Relaxed point defects in ScTi2N (Cmmm)

Each is one defect in a periodic cell, named by the atoms that it adds and removes. Nearby atoms may have rearranged, and its site needn't be the most stable one. Unless it was free, the lattice is the bulk crystal's, which may come from another functional.

One interstitial H atom (HN16Sc16Ti32), relaxed in PBEsol with the lattice free:
65
Lattice="0.0042 8.5907 -6.0238 -0.0042 -8.5907 -6.0239 -9.0811 -0.0044 6.0238" pbc="T T T"
N -2.269 -0.003 -9.061
Sc 0 0.001 -9.061
Ti -2.269 -1.369 -7.553
Ti -2.267 1.364 -7.556
N -6.813 -0.004 -6.051
Sc -2.261 4.291 -6.05
Sc -2.265 -4.299 -6.048
Sc -4.54 0.002 -6.046
N -2.269 -0.001 -6.049
Sc -0.001 0 -6.048
Ti -2.271 -7.226 -4.542
Ti -4.537 -5.667 -4.544
Ti -4.538 -2.931 -4.542
Ti -6.811 -1.376 -4.547
Ti -2.269 -1.371 -4.544
Ti -6.808 1.354 -4.544
Ti -2.266 1.365 -4.543
Ti -4.535 2.933 -4.544
Ti -4.533 5.663 -4.547
Ti -2.264 7.221 -4.545
Sc -6.81 -4.307 -3.037
N -4.539 -4.3 -3.037
Sc -2.268 -4.3 -3.037
N -6.821 -0.028 -3.037
Sc -4.535 -0.019 -3.037
N -2.27 -0.003 -3.037
H -5.672 2.143 -3.037
Sc -6.808 4.306 -3.037
N -4.523 4.315 -3.037
Sc -2.262 4.29 -3.037
Ti -6.815 -7.228 -1.531
Ti -9.08 -5.669 -1.532
Ti -4.537 -5.667 -1.531
Ti -9.079 -2.935 -1.53
Ti -4.539 -2.931 -1.532
Ti -6.811 -1.376 -1.527
Ti -2.269 -1.371 -1.53
Ti -6.808 1.354 -1.53
Ti -2.266 1.365 -1.532
Ti -9.077 2.921 -1.532
Ti -4.535 2.933 -1.53
Ti -9.074 5.658 -1.531
Ti -4.533 5.663 -1.527
Ti -6.805 7.217 -1.532
N -9.078 -4.303 -0.025
Sc -6.808 -4.306 -0.022
N -4.535 -4.3 -0.027
N -6.813 -0.004 -0.024
Sc -4.54 0.002 -0.029
N -2.269 -0.001 -0.026
Sc -0.001 0 -0.026
N -9.074 4.288 -0.026
Sc -6.804 4.285 -0.029
N -4.531 4.291 -0.024
Ti -9.081 -5.669 1.481
Ti -9.079 -2.933 1.48
Ti -6.809 -1.373 1.482
Ti -6.811 1.362 1.48
Ti -9.076 2.922 1.482
Ti -9.075 5.656 1.479
N -9.078 -4.302 2.987
Sc -9.079 -0.004 2.987
N -6.808 -0.004 2.987
Sc -4.538 0.003 2.987
N -9.075 4.289 2.987
